Relaxed structures: amorphous SiO2/HfO2 with an oxide layer of 75% Ag and 25% Sm

Each slab has the added oxide between SiO2 below and HfO2 above. Learned potentials melted, quenched and relaxed it. DFT then relaxed only its middle, for up to 12 steps.

A slab (Ag6Hf24O102Si24Sm2), relaxed in r2SCAN:
158
Lattice="10.5 0 0 0 10.5 0 0 0 29" pbc="T T F"
O 3.287 2.171 5.433
O 3.533 9.895 5.377
O 1.272 0.677 5.466
O 3.229 7.18 5.726
O 9.991 2.781 5.82
O 2.45 4.68 5.943
Si 2.821 0.724 5.98
O 5.011 3.895 6.12
O 9.232 0.253 6.169
Si 0.002 1.269 6.227
O 7.404 2.807 6.276
Si 3.462 3.5 6.34
Si 3.416 8.642 6.407
Si 2.376 6.126 6.638
Si 8.826 3.444 6.747
O 8.62 5.064 6.846
O 0.836 6.633 6.8
Si 6.089 3.212 7.124
O 1.993 8.897 7.203
O 4.726 8.61 7.34
O 7.237 9.408 7.294
O 6.768 6.92 7.54
Si 8.752 9.887 7.468
O 3.221 0.674 7.586
O 9.786 8.64 7.641
Si 0.744 7.982 7.73
O 0.48 1.343 7.786
O 5.498 1.942 7.946
O 3.233 3.182 7.939
Si 7.53 5.58 7.962
Si 6.188 8.374 7.958
O 6.457 4.384 8.175
O 3.021 6.167 8.152
O 9.069 2.975 8.29
Si 3.953 1.817 8.488
O 8.807 0.345 8.788
Si 9.789 1.639 8.847
O 8.416 6.047 9.269
O 1.095 7.617 9.271
Si 2.427 6.705 9.584
O 5.986 8.532 9.551
O 3.913 1.574 10.052
O 3.55 7.642 10.232
O 10.387 1.506 10.336
O 1.934 5.545 10.593
Si 8.54 6.613 10.807
Si 4.919 8.354 10.759
O 10.314 3.937 10.937
Ag 10.127 9.565 10.975
O 8.402 8.183 11.173
O 4.43 9.81 11.301
Si 4.374 0.922 11.475
Si 0.635 5.199 11.548
O 10.044 6.376 11.461
Si 9.965 2.504 11.556
O 7.417 5.748 11.599
O 5.82 1.466 11.918
O 8.409 2.315 11.873
O 5.471 7.478 11.949
O 3.155 1.295 12.485
Ag 2.421 8.522 12.64
Si 6.354 6.308 12.721
Si 7.214 1.606 12.778
O 0.512 2.213 12.768
Ag 3.379 4.817 12.938
O 1.011 10.202 12.873
O 1.15 4.843 13.024
Si 1.7 1.115 13.224
O 7.794 0.179 13.251
O 5.429 5.143 13.291
Sm 8.758 8.456 13.609
O 6.861 2.715 13.931
O 7.179 7.042 13.887
O 2.907 6.916 13.976
O 0.264 7.555 14.538
O 1.854 1.596 14.767
Sm 0.741 3.602 14.9
Si 1.723 7.058 15.043
O 9.152 3.062 15.113
Ag 8.882 0.68 15.212
Si 7.542 3.197 15.327
Ag 4.898 6.017 15.31
Ag 0.713 9.829 15.298
O 8.309 8.976 15.781
O 1.645 5.583 15.897
O 7.234 4.637 16.057
O 2.28 8.246 16.082
O 7.031 2.037 16.381
O 1.121 3.266 17.37
O 4.083 6.332 17.434
Hf 8.115 8.63 17.634
O 1.277 10.475 17.623
O 9.169 0.02 17.73
O 3.784 0.069 17.688
O 3.686 3.35 17.677
O 9.301 6.827 17.655
Hf 2.373 5.102 17.753
Hf 7.876 5.309 17.857
Hf 2.482 8.82 17.929
Hf 2.38 1.686 17.961
O 8.723 3.376 17.964
Hf 7.767 1.454 18.092
O 6.738 7.163 18.093
O 1.712 6.955 18.221
O 6.692 10.023 18.286
O 6.229 4.855 18.976
Hf 5.051 6.664 19.07
Hf 5.03 0.022 19.204
O 6.15 1.826 19.231
Hf 10.288 3.389 19.224
Hf 4.889 3.408 19.268
O 0.988 4.988 19.315
Hf 0.011 6.91 19.306
Hf 10.435 10.424 19.287
O 4.107 8.575 19.44
O 1.03 1.721 19.463
O 1.125 8.809 19.538
O 9.073 8.65 19.636
O 3.649 1.654 19.699
O 3.714 5.122 19.712
O 9.002 5.222 19.717
O 9.003 1.597 19.784
O 4.902 3.394 21.357
O 10.155 3.388 21.373
O 4.903 6.895 21.353
O 10.155 6.891 21.374
O 4.902 10.396 21.356
O 10.153 10.387 21.37
O 2.377 3.394 21.555
O 7.629 3.397 21.562
O 2.374 6.893 21.55
O 7.631 6.898 21.562
O 2.375 10.391 21.552
O 7.627 10.4 21.563
Hf 3.494 1.643 21.838
Hf 3.493 5.146 21.837
Hf 3.493 8.643 21.835
Hf 8.745 1.647 21.857
Hf 8.746 5.146 21.858
Hf 8.745 8.649 21.856
Hf 6.155 3.397 22.945
Hf 6.155 6.898 22.942
Hf 6.154 10.399 22.945
Hf 0.914 3.39 22.952
Hf 0.913 6.891 22.952
Hf 0.913 10.389 22.95
O 4.864 1.65 23.313
O 10.122 1.64 23.326
O 10.118 5.139 23.33
O 4.862 5.151 23.311
O 4.862 8.648 23.309
O 10.118 8.647 23.329
O 2.064 1.64 23.369
O 7.305 1.65 23.38
O 2.061 5.145 23.37
O 7.302 5.148 23.374
O 2.062 8.638 23.37
O 7.302 8.65 23.375

A slab (Ag6Hf24O102Si24Sm2), relaxed in r2SCAN:
158
Lattice="10.5 0 0 0 10.5 0 0 0 29" pbc="T T F"
O 6.418 1.572 5.463
O 6.151 4.342 5.489
O 4.098 6.416 5.464
O 1.29 6.825 5.508
O 8.534 3.008 5.636
O 9.166 7.465 5.608
O 7.341 9.453 5.77
O 0.769 2.7 6.035
Si 6.956 3.012 6.032
O 6.619 6.899 6.04
O 4.811 10.078 6.028
O 10.021 4.987 6.098
Si 5.498 5.743 6.096
Si 6.309 0.128 6.222
Si 10.364 6.546 6.238
Si 2.75 7.057 6.203
Si 7.791 7.989 6.323
Si 9.867 3.431 6.443
O 2.774 8.665 6.434
O 2.642 0.963 6.493
Si 3.431 10.082 6.857
Si 2.055 2.389 6.991
O 3.116 3.634 7.011
O 5.06 5.32 7.603
O 2.64 6.227 7.597
O 6.863 2.955 7.665
O 6.517 0.387 7.807
O 10.346 6.828 7.849
O 8.091 8.083 7.93
O 9.66 3.035 8.018
Si 3.524 4.917 7.956
O 1.585 2.335 8.549
O 3.594 10.123 8.463
Si 6.589 1.735 8.693
Si 9.029 7.041 8.77
O 8.13 5.674 8.944
O 5.096 2.097 9.264
Si 0.369 3.13 9.252
O 3.564 4.493 9.475
O 0.499 4.684 9.723
O 7.623 1.432 9.896
O 1.594 8.922 9.879
Si 2.989 9.764 9.906
Si 4.72 3.483 10.04
O 9.532 8.03 9.968
O 6.116 4.244 10.201
Si 7.647 5.037 10.58
O 4.156 8.961 10.692
O 2.654 0.567 10.767
O 0.793 2.448 10.758
Si 0.377 8.334 10.771
O 3.707 2.892 11.2
Si 0.155 5.397 11.175
O 9.109 5.716 11.188
Si 2.332 2.029 11.328
O 8.181 3.53 11.28
Si 7.866 1.951 11.415
O 0.897 6.882 11.367
O 6.799 6.023 11.638
O 9.275 1.302 12.019
O 10.495 9.361 11.995
Si 4.548 8.563 12.189
O 6.701 1.398 12.42
O 6.186 8.391 12.424
O 0.606 4.565 12.474
O 3.772 7.183 12.522
O 2.096 2.018 12.918
Si 9.67 10.45 12.906
Ag 5.22 2.918 13.047
Si 6.825 6.92 12.954
O 4.358 9.773 13.272
Hf 0.257 2.823 13.38
O 3.874 4.534 13.559
Ag 0.455 7.007 13.647
O 8.346 9.929 13.621
Si 4.077 6.119 13.729
O 8.149 7.107 13.809
Ag 2.286 10.299 13.804
Hf 6.366 10.294 13.85
O 0.173 0.607 14.012
O 5.685 6.351 14.013
O 9.094 3.199 14.415
Ag 7.066 4.033 14.671
O 3.077 6.458 14.954
O 1.037 3.472 15.144
O 5.914 1.046 15.246
O 6.53 8.836 15.31
O 10.377 7.671 15.588
Sm 3.229 4.021 15.713
Hf 8.379 7.476 15.817
Ag 9.562 0.403 16.09
O 5.424 3.593 16.101
O 8.509 5.493 16.13
Hf 9.814 3.975 16.156
Sm 1.806 7.223 16.673
Hf 5.566 1.797 17.079
Hf 5.65 8.716 17.076
Ag 6.152 5.313 17.244
O 8.847 9.081 17.231
O 0.404 5.343 17.305
O 3.574 2.188 17.423
O 9.528 2.449 17.389
O 3.368 5.49 17.372
O 3.628 8.616 17.376
O 6.922 7.288 17.462
O 5.941 10.431 17.841
O 6.873 2.51 18.402
O 1.088 9.248 18.459
Hf 9.69 9.104 18.951
O 1.85 6.845 19.122
Hf 8.607 2.255 19.174
Hf 2.985 2.409 19.316
Hf 0.281 5.49 19.254
Hf 3.49 5.623 19.283
Hf 2.924 9.004 19.253
O 1.807 4.057 19.375
O 3.544 0.385 19.642
O 9.432 0.458 19.705
O 4.355 3.76 19.747
O 9.732 7.24 19.703
O 9.523 3.934 19.763
O 4.292 7.441 19.758
O 2.967 2.114 21.413
O 8.217 2.114 21.416
O 2.967 5.616 21.414
O 8.217 5.615 21.416
O 2.967 9.114 21.413
O 8.217 9.112 21.415
O 0.244 2.111 21.616
O 5.496 2.113 21.611
O 0.245 5.611 21.614
O 5.496 5.612 21.61
O 0.245 9.111 21.613
O 5.495 9.114 21.61
Hf 4.384 0.364 21.898
Hf 9.634 0.359 21.901
Hf 4.384 3.864 21.896
Hf 9.633 3.86 21.902
Hf 4.383 7.363 21.896
Hf 9.632 7.36 21.901
Hf 1.72 2.111 23.001
Hf 6.969 2.112 23.001
Hf 1.72 5.61 23.001
Hf 6.97 5.612 23.001
Hf 1.721 9.11 23
Hf 6.968 9.112 23
O 0.575 0.36 23.426
O 3.017 0.362 23.37
O 5.824 0.363 23.423
O 8.266 0.361 23.373
O 0.575 3.861 23.429
O 3.015 3.863 23.369
O 5.824 3.864 23.424
O 8.265 3.864 23.375
O 0.576 7.361 23.425
O 3.017 7.363 23.372
O 5.825 7.363 23.422
O 8.266 7.363 23.375

A slab (Ag6Hf24O102Si24Sm2), relaxed in r2SCAN:
158
Lattice="10.5 0 0 0 10.5 0 0 0 29" pbc="T T F"
O 2.559 4.74 5.415
O 4.433 6.752 5.428
O 5.259 4.156 5.484
O 10.474 4.151 5.752
Si 4.066 5.213 5.862
O 2.59 8.597 5.861
O 5.133 9.379 5.924
O 5.955 1.586 5.969
O 10.284 9.016 6.139
O 7.864 3.404 6.162
Si 6.244 3.152 6.349
Si 4.122 8.143 6.268
Si 1.242 4.993 6.366
O 0.971 6.608 6.398
O 7.634 10.082 6.426
Si 6.064 0.06 6.583
Si 1.165 8.214 6.569
Si 9.262 3.897 6.827
Si 8.955 9.348 7.065
O 3.843 5.244 7.461
O 9.126 5.378 7.468
O 8.441 7.936 7.639
O 5.896 3.523 7.895
O 1.379 4.453 7.918
O 4.256 7.725 7.866
O 9.848 2.943 8.041
O 5.434 0.229 8.082
O 1.408 8.662 8.102
O 6.817 6.023 8.242
Si 8.358 6.497 8.319
O 9.446 10.3 8.279
Si 3.867 6.323 8.655
Si 0.545 3.571 9.015
Si 6.134 4.733 8.956
O 2.657 6.819 9.586
Si 2.036 8.357 9.552
Si 5.846 10.314 9.616
Si 8.862 0.179 9.738
O 7.309 0.556 9.748
O 4.842 5.474 9.696
O 1.663 2.784 9.849
O 8.964 6.652 9.809
O 5.909 8.748 9.915
O 7.036 4.008 10.073
O 10.201 4.413 10.114
O 2.961 9.555 10.066
O 9.687 1.466 10.293
O 4.884 0.551 10.737
O 0.933 8.184 10.704
O 9.061 9.469 10.847
Si 9.534 5.62 10.902
Si 3.498 10.444 11.348
Si 1.918 2.665 11.468
O 2.495 1.179 11.676
Si 7.284 3.957 11.674
Si 9.634 1.97 11.839
O 8.281 5.259 11.881
O 0.067 6.16 12.003
Ag 6.324 8.637 11.97
O 8.227 2.718 12.115
O 2.853 3.787 12.121
O 0.453 2.818 12.193
Si 0.894 7.516 12.161
Si 9.35 9.619 12.43
O 5.96 4.191 12.504
O 9.752 0.632 12.712
Sm 4.08 5.409 12.737
O 3.548 9.59 12.717
O 2.221 7.236 13.032
O 0.037 8.64 13.002
O 8.012 9.241 13.304
Ag 7.767 6.634 13.561
O 6.389 0.749 13.962
Hf 2.373 8.946 14.365
Ag 5.642 2.679 14.482
O 1.552 0.26 14.596
Si 7.496 10.279 14.595
Ag 2.986 1.869 14.818
O 4.729 5.171 14.827
O 8.893 0.436 15.06
O 7.099 6.4 15.53
O 3.765 8.425 15.611
O 6.896 9.311 15.703
Ag 4.85 0.059 15.766
O 0.909 8.614 15.841
Si 5.925 5.379 15.908
Hf 0.061 10.489 16.012
O 6.452 3.907 16.396
O 1.319 0.98 17.314
Ag 3.973 2.624 17.309
O 5.351 6.169 17.286
Sm 7.473 7.98 17.393
O 9.504 9.325 17.374
O 5.897 1.437 17.48
O 9.216 1.429 17.528
O 2.07 3.68 17.517
O 9.23 3.952 17.545
O 2.123 6.512 17.547
O 9.404 6.711 17.603
Hf 3.821 7.731 17.551
Hf 7.535 2.719 17.755
Hf 0.534 7.921 17.95
Hf 0.352 2.813 18.005
O 5.244 9.018 18.102
O 2.462 9.031 18.16
Hf 9.175 0.05 19.109
Hf 2.018 0.186 19.126
Hf 5.796 0.178 19.085
O 7.245 4.145 19.102
Hf 2.246 5.168 19.069
Hf 9.156 5.404 19.072
O 4.045 4.151 19.201
Hf 5.606 5.342 19.224
O 7.511 9.512 19.152
O 0.427 4.213 19.434
O 0.369 9.425 19.433
O 3.882 0.98 19.487
O 7.482 1.521 19.537
O 7.393 6.636 19.512
O 3.957 6.741 19.512
O 0.42 1.526 19.619
O 0.463 6.691 19.602
O 2.175 0.29 21.234
O 5.674 0.29 21.234
O 9.177 0.29 21.234
O 2.174 5.541 21.232
O 5.675 5.541 21.232
O 9.176 5.541 21.231
O 2.175 2.815 21.426
O 5.675 2.816 21.428
O 9.173 2.816 21.426
O 2.174 8.067 21.424
O 5.675 8.067 21.427
O 9.175 8.066 21.426
Hf 0.423 1.701 21.715
Hf 3.924 1.701 21.717
Hf 7.424 1.701 21.717
Hf 0.424 6.951 21.714
Hf 3.924 6.952 21.714
Hf 7.424 6.952 21.715
Hf 2.175 4.287 22.815
Hf 5.675 4.287 22.815
Hf 9.175 4.288 22.815
Hf 2.175 9.537 22.816
Hf 5.676 9.537 22.817
Hf 9.176 9.537 22.817
O 0.425 0.331 23.191
O 3.925 0.331 23.192
O 7.425 0.33 23.191
O 0.424 3.14 23.238
O 3.925 3.14 23.241
O 7.424 3.139 23.244
O 0.424 5.582 23.189
O 3.924 5.581 23.189
O 7.426 5.581 23.188
O 0.425 8.389 23.24
O 3.924 8.389 23.241
O 7.425 8.389 23.242

A slab (Ag6Hf24O102Si24Sm2), relaxed in r2SCAN:
158
Lattice="10.5 0 0 0 10.5 0 0 0 29" pbc="T T F"
O 8.712 0.802 5.353
O 3.571 0.845 5.52
O 0.924 1.578 5.468
O 3.072 6.178 5.509
O 9.361 3.34 5.595
O 2.744 3.464 5.609
O 8.337 8.736 5.794
O 6.132 10.405 5.751
Si 9.87 1.815 5.932
O 0.664 5.128 5.916
Si 2.43 1.911 6.037
O 8.807 6.131 6.004
O 4.128 8.732 5.979
Si 7.721 10.218 6.096
Si 2.249 4.91 6.157
Si 9.651 4.77 6.338
Si 4.583 10.281 6.278
Si 3.612 7.319 6.565
Si 8.448 7.494 6.835
O 4.711 6.505 7.443
O 9.931 1.533 7.536
O 7.008 7.413 7.529
O 2.352 7.602 7.574
O 2.51 1.845 7.664
O 7.852 10.403 7.709
O 2.392 4.998 7.782
O 4.439 0.126 7.881
O 9.295 4.494 7.911
O 9.434 7.773 8.113
O 7.606 2.42 8.205
O 6.715 4.896 8.293
Si 6.062 6.389 8.303
Si 8.604 1.15 8.39
Si 2.115 6.365 8.613
Si 3.667 1.329 8.682
Si 7.96 3.932 8.664
O 4.771 2.489 9.059
O 0.635 6.272 9.257
Si 9.896 7.256 9.556
O 5.687 6.91 9.808
O 9.097 0.983 9.928
O 3.058 6.639 9.876
O 2.934 0.707 9.984
O 8.4 3.872 10.182
O 4.694 4.686 10.262
O 8.68 6.564 10.397
O 10.405 8.534 10.421
Si 4.871 3.162 10.569
Si 4.428 6.229 10.589
Si 9.745 1.175 11.407
Si 2.517 1.374 11.396
O 0.864 1.594 11.406
O 3.551 2.69 11.453
O 6.283 3.005 11.456
Si 7.86 3.542 11.639
Si 8.221 6.577 11.991
Si 10.273 8.791 12.012
O 8.847 2.337 12.201
O 4.169 6.354 12.151
O 9.532 10.263 12.189
O 6.88 7.247 12.418
O 8.172 4.924 12.475
O 9.503 7.468 12.642
O 3.002 0.585 12.712
O 1.175 8.979 12.742
O 1.976 5.311 13.479
Si 3.501 5.922 13.558
Ag 4.34 2.447 13.959
Ag 1.471 3.358 14.049
Hf 1.901 10.181 14.14
O 4.489 4.768 14.244
Ag 6.407 8.054 14.301
Ag 0.178 6.151 14.412
O 3.538 7.318 14.374
O 0.996 1.373 14.543
Ag 9.249 3.502 15.044
O 1.135 8.712 15.421
O 3.455 9.865 15.506
O 5.31 1.408 15.723
O 9.068 7.005 15.681
O 5.944 9.293 16.134
Hf 5.021 4.853 16.204
Hf 2.964 7.759 16.237
Si 4.807 10.469 16.172
Ag 10.424 1.079 16.351
O 6.904 4.011 16.399
O 3.099 5.722 16.446
O 6.063 6.459 16.584
Hf 10.269 8.259 16.823
Hf 7.968 5.734 17.043
O 9.499 4.222 17.148
Sm 1.2 5.233 17.632
O 1.522 7.55 17.601
O 9.588 10.004 17.56
O 4.519 3.593 17.741
O 4.617 0.067 17.836
Sm 6.235 1.976 17.942
O 4.164 7.815 17.87
O 9.857 6.622 17.951
Hf 6.05 8.649 18.121
O 0.881 3.008 18.247
O 1.829 0.372 18.373
O 7.573 7.463 18.417
O 7.119 10.206 18.814
O 8.279 1.996 18.893
O 7.958 5.018 19.047
Si 1.342 1.718 19.091
Hf 9.387 3.596 19.156
Hf 8.947 0.015 19.43
O 2.582 5.322 19.387
Hf 3.496 10.464 19.63
Hf 3.939 3.766 19.66
Hf 8.993 6.814 19.717
Hf 3.502 7.145 19.697
O 10.486 1.564 20.028
O 2.638 2.003 20.005
O 5.165 1.962 19.97
O 9.787 8.725 19.982
O 2.51 8.808 20.023
O 5.098 8.757 20.007
O 10.35 5.26 20.069
O 5.024 5.387 20.106
O 9.163 0.049 21.723
O 3.91 0.055 21.724
O 3.911 3.543 21.715
O 9.165 3.561 21.715
O 3.916 7.032 21.721
O 9.168 7.06 21.713
O 1.189 0.051 21.929
O 6.435 0.053 21.919
O 1.188 3.554 21.917
O 6.44 3.552 21.903
O 6.441 7.048 21.904
O 1.195 7.055 21.913
Hf 0.076 1.804 22.207
Hf 5.319 1.803 22.205
Hf 0.075 5.306 22.2
Hf 5.32 5.298 22.199
Hf 0.076 8.801 22.212
Hf 5.327 8.797 22.202
Hf 2.66 0.05 23.312
Hf 7.907 0.053 23.303
Hf 2.66 3.55 23.304
Hf 7.904 3.556 23.295
Hf 2.659 7.046 23.306
Hf 7.909 7.051 23.295
O 1.509 1.804 23.737
O 3.95 1.803 23.681
O 6.757 1.809 23.728
O 9.196 1.81 23.669
O 1.506 5.304 23.733
O 3.949 5.289 23.675
O 6.755 5.303 23.724
O 9.196 5.311 23.666
O 1.511 8.796 23.743
O 3.951 8.793 23.669
O 6.76 8.799 23.727
O 9.199 8.802 23.679

A slab (Ag6Hf24O102Si24Sm2), relaxed in r2SCAN:
158
Lattice="10.5 0 0 0 10.5 0 0 0 29" pbc="T T F"
O 4.519 5.859 5.39
O 6.736 7.377 5.529
O 4.384 8.617 5.491
O 4.951 3.143 5.724
O 5.227 0.574 5.926
O 8.844 5.83 5.867
Si 5.155 7.275 5.913
O 8.979 3.137 6.066
O 2.621 10.382 6.178
O 0.638 4.596 6.323
Si 4.517 4.554 6.381
Si 4.161 9.939 6.398
Si 8.043 7.101 6.463
O 9.036 8.365 6.526
O 8.569 0.456 6.572
O 1.422 2.11 6.633
Si 9.541 4.578 6.582
Si 5.426 1.963 6.741
Si 8.461 1.982 7.088
O 3.075 4.313 7.074
Si 1.598 0.597 7.214
Si 1.624 3.633 7.188
O 6.899 2.22 7.307
Si 9.264 9.726 7.362
O 0.322 10.137 7.407
O 5.689 4.797 7.488
O 5.017 7.252 7.539
O 7.51 6.721 7.961
O 4.37 9.854 8.037
O 4.508 1.939 8.095
O 9.303 4.631 8.216
Si 6.006 6.187 8.26
O 9.339 2.092 8.469
O 2.257 0.732 8.693
O 1.1 3.578 8.741
O 8.564 9.489 8.829
Si 3.866 0.668 8.879
Si 10.008 3.449 9.101
O 6.087 5.978 9.89
O 2.107 8.842 10.322
Si 8.436 9.301 10.417
O 4.149 0.963 10.455
O 9.516 3.406 10.635
O 3.006 6.199 10.601
O 7.386 8.078 10.633
O 8.663 5.812 10.924
O 9.906 8.811 10.934
Si 7.192 6.524 10.996
O 7.859 0.124 11.076
O 2.986 3.432 11.13
O 0.8 5.069 11.174
Si 2.831 7.687 11.245
Ag 7.338 2.395 11.277
Si 0.884 9.08 11.445
Si 9.744 4.781 11.53
Si 2.412 4.932 11.459
Si 3.894 2.122 11.633
Ag 5.67 9.632 12.036
O 5.312 2.611 12.184
O 4.024 8.078 12.22
O 0.945 10.49 12.209
O 1.486 7.789 12.333
O 6.701 6.297 12.538
O 3.089 1.35 12.829
O 2.598 5.247 13.043
O 9.632 4.477 13.084
Ag 7.942 0.431 13.192
O 7.346 8.71 13.438
Si 1.748 0.664 13.483
Si 7.015 7.243 13.863
Ag 8.303 3.104 14.026
O 0.912 1.827 14.209
Sm 2.986 7.371 14.242
Ag 5.402 3.1 14.261
Sm 1.064 4.037 14.279
O 2.023 9.934 14.517
O 5.609 7.161 14.807
O 8.148 6.596 14.855
O 7.664 1.368 15.049
O 1.138 7.57 15.47
O 10.277 5.18 15.734
O 2.429 5.063 15.817
Si 8.796 5.765 16.075
Si 5.523 8.029 16.208
O 3.922 8.396 16.245
O 5.292 3.626 16.292
O 6.517 9.257 16.259
Hf 0.98 9.493 16.273
O 7.855 4.522 16.446
Hf 7.706 0.318 16.637
O 9.478 9.598 16.721
Hf 1.148 6.227 17.084
Ag 0.345 2.801 17.197
Hf 3.698 4.28 17.291
O 1.782 0.358 17.419
O 9.177 6.728 17.409
O 6.15 1.394 17.599
O 8.737 1.97 17.595
O 5.626 7.171 17.594
Hf 6.846 3.38 17.74
O 1.54 8.229 17.808
O 2.603 2.819 17.913
O 2.976 6.101 17.989
Hf 3.497 8.118 18.279
O 0.348 4.853 18.413
O 5.223 4.444 18.666
Hf 9.162 8.605 18.669
O 4.04 9.992 18.941
O 7.693 10.083 18.859
Hf 2.4 1.213 19.112
O 7.637 4.763 19.114
O 10.319 10.019 19.27
Hf 5.726 0.618 19.404
Hf 9.267 1.164 19.411
Hf 9.411 5.656 19.43
Hf 6 6.163 19.37
O 7.715 7.316 19.745
O 10.454 7.354 19.676
O 4.212 1.905 19.837
O 0.589 2.029 19.815
O 7.39 2.036 19.874
O 4.375 7.324 19.874
O 2.328 0.809 21.494
O 5.82 0.807 21.495
O 9.315 0.806 21.496
O 2.324 6.065 21.469
O 5.817 6.06 21.474
O 9.316 6.062 21.47
O 2.324 3.335 21.679
O 5.82 3.333 21.69
O 9.32 3.332 21.685
O 2.326 8.592 21.668
O 5.829 8.59 21.671
O 9.324 8.59 21.668
Hf 0.575 7.475 21.948
Hf 4.076 7.473 21.949
Hf 0.573 2.221 21.977
Hf 4.071 2.217 21.982
Hf 7.569 2.219 21.983
Hf 7.574 7.472 21.952
Hf 2.323 4.813 23.058
Hf 5.82 4.813 23.065
Hf 9.321 4.813 23.06
Hf 2.327 10.051 23.072
Hf 5.827 10.051 23.075
Hf 9.325 10.051 23.073
O 0.574 0.846 23.447
O 0.571 6.105 23.419
O 4.069 6.105 23.427
O 7.569 6.106 23.428
O 4.073 0.845 23.456
O 7.569 0.847 23.457
O 0.574 3.665 23.494
O 4.068 3.663 23.502
O 7.572 3.666 23.5
O 0.576 8.903 23.486
O 4.078 8.901 23.486
O 7.578 8.902 23.491

A slab (Ag6Hf24O102Si24Sm2), relaxed in r2SCAN:
158
Lattice="10.5 0 0 0 10.5 0 0 0 29" pbc="T T F"
O 7.79 6.24 5.423
O 10.41 6.859 5.413
O 4.939 6.402 5.475
O 6.233 4.165 5.648
O 9.533 4.225 5.753
O 2.525 7.428 5.798
O 0.733 9.463 5.784
O 2.498 0.951 5.963
O 7.831 2.153 6.045
Si 6.339 5.727 5.978
Si 9.263 5.832 6.006
O 10.414 1.648 6.069
Si 0.988 7.881 6.133
O 5.089 1.95 6.207
Si 1.001 0.464 6.411
Si 6.422 2.822 6.516
Si 9.294 2.764 6.479
Si 3.802 6.824 6.59
Si 3.625 1.691 6.875
O 2.949 3.075 7.361
O 3.467 5.588 7.623
O 6.349 5.993 7.585
O 9.305 6.053 7.63
O 4.55 7.909 7.555
O 0.857 7.606 7.736
O 0.977 0.293 8.017
O 1.061 4.887 7.973
O 3.947 0.714 8.108
O 9.174 3.035 8.102
O 6.599 3.22 8.102
O 7.126 8.416 8.06
Si 2.572 4.368 8.236
Si 5.906 7.375 8.29
Si 0.24 6.236 8.366
O 9.079 9.995 8.748
O 6.504 0.295 8.853
Si 7.905 3.385 9.08
Si 7.565 9.588 9.079
Si 5.014 0.734 9.34
Si 0.104 10.284 9.312
O 2.898 4.164 9.774
O 7.868 4.858 9.799
O 0.002 6.219 9.938
O 5.564 7.234 9.854
O 0.729 8.941 10.046
O 5.23 2.062 10.249
O 4.379 10.043 10.245
O 7.807 2.326 10.309
O 0.109 0.858 10.538
O 7.407 8.966 10.607
Si 6.344 7.849 11.115
Si 6.484 2.366 11.31
Si 2.787 4.357 11.383
Si 7.652 5.115 11.4
Si 0.104 5.716 11.469
Si 1.133 8.521 11.567
O 1.171 4.544 11.696
O 2.766 8.499 11.741
Si 3.977 9.582 11.702
O 6.653 3.933 11.911
O 6.998 6.566 11.853
O 3.299 2.943 11.991
O 9.163 5.199 12.025
O 3.566 5.611 11.952
Si 0.114 0.697 12.183
O 0.596 7.111 12.174
O 5.245 8.556 12.153
O 6.379 1.354 12.506
O 0.565 9.652 12.542
O 3.619 0.314 12.681
O 1.283 1.6 12.831
O 9.217 0.875 12.895
Si 2.876 1.778 13.016
Sm 4.071 6.86 13.677
Ag 6.178 10.295 13.986
Ag 7.901 2.129 14.153
Ag 8.965 9.889 14.406
O 3.252 2.234 14.498
O 4.347 5.124 14.905
O 5.561 8.412 15.045
O 2.725 8.034 15.133
Ag 0.544 8.156 15.453
O 6.134 2.833 15.621
Hf 4.192 3.447 15.737
O 8.848 8.303 15.762
O 7.229 5.837 16.005
O 8.847 2.508 16.229
Hf 3.999 8.979 16.359
Hf 7.083 7.737 16.454
Ag 6.383 0.876 16.623
O 3.561 0.423 16.717
Hf 7.366 4.018 16.744
Ag 0.476 5.666 16.844
O 2.966 4.174 17.16
O 4.981 7.325 17.38
O 5.889 9.497 17.497
O 5.524 4.332 17.696
O 9.135 4.596 17.715
O 9.076 0.017 17.94
O 2.44 8.977 17.885
Hf 9.334 1.91 17.975
Hf 3.984 5.795 18.191
O 0.967 1.773 18.348
O 2.014 6.164 18.387
Hf 2.7 0.529 18.458
O 7.372 2.501 18.497
O 7.781 7.481 18.467
O 3.964 2.052 19.003
Sm 1.931 3.684 19.145
O 10.293 7.346 19.187
Hf 8.977 5.714 19.327
Hf 5.465 8.666 19.331
Hf 9.077 9.04 19.279
Hf 5.622 3.188 19.4
Hf 1.829 7.921 19.467
O 3.898 7.29 19.663
O 4.037 4.576 19.835
O 0.512 9.69 19.84
O 3.947 9.95 19.79
O 0.121 4.709 19.918
O 7.237 4.816 19.882
O 7.231 9.662 19.922
O 2.074 3.324 21.495
O 5.572 3.323 21.495
O 9.073 3.324 21.497
O 2.071 8.574 21.497
O 5.573 8.574 21.499
O 9.073 8.574 21.499
O 2.074 0.599 21.691
O 5.575 0.598 21.691
O 9.072 0.598 21.696
O 2.076 5.849 21.689
O 5.572 5.848 21.692
O 9.074 5.847 21.695
Hf 0.325 4.735 21.98
Hf 3.824 4.734 21.98
Hf 7.322 4.735 21.98
Hf 0.323 9.984 21.983
Hf 3.823 9.986 21.98
Hf 7.323 9.985 21.985
Hf 2.075 2.071 23.079
Hf 5.574 2.069 23.079
Hf 9.073 2.07 23.08
Hf 2.075 7.319 23.079
Hf 5.573 7.319 23.081
Hf 9.074 7.319 23.081
O 0.324 3.361 23.45
O 0.324 0.922 23.506
O 3.825 0.923 23.505
O 7.322 0.922 23.51
O 3.823 3.363 23.452
O 7.319 3.362 23.451
O 0.327 6.17 23.505
O 3.824 6.172 23.508
O 7.322 6.173 23.505
O 0.323 8.609 23.453
O 3.819 8.613 23.451
O 7.323 8.612 23.456
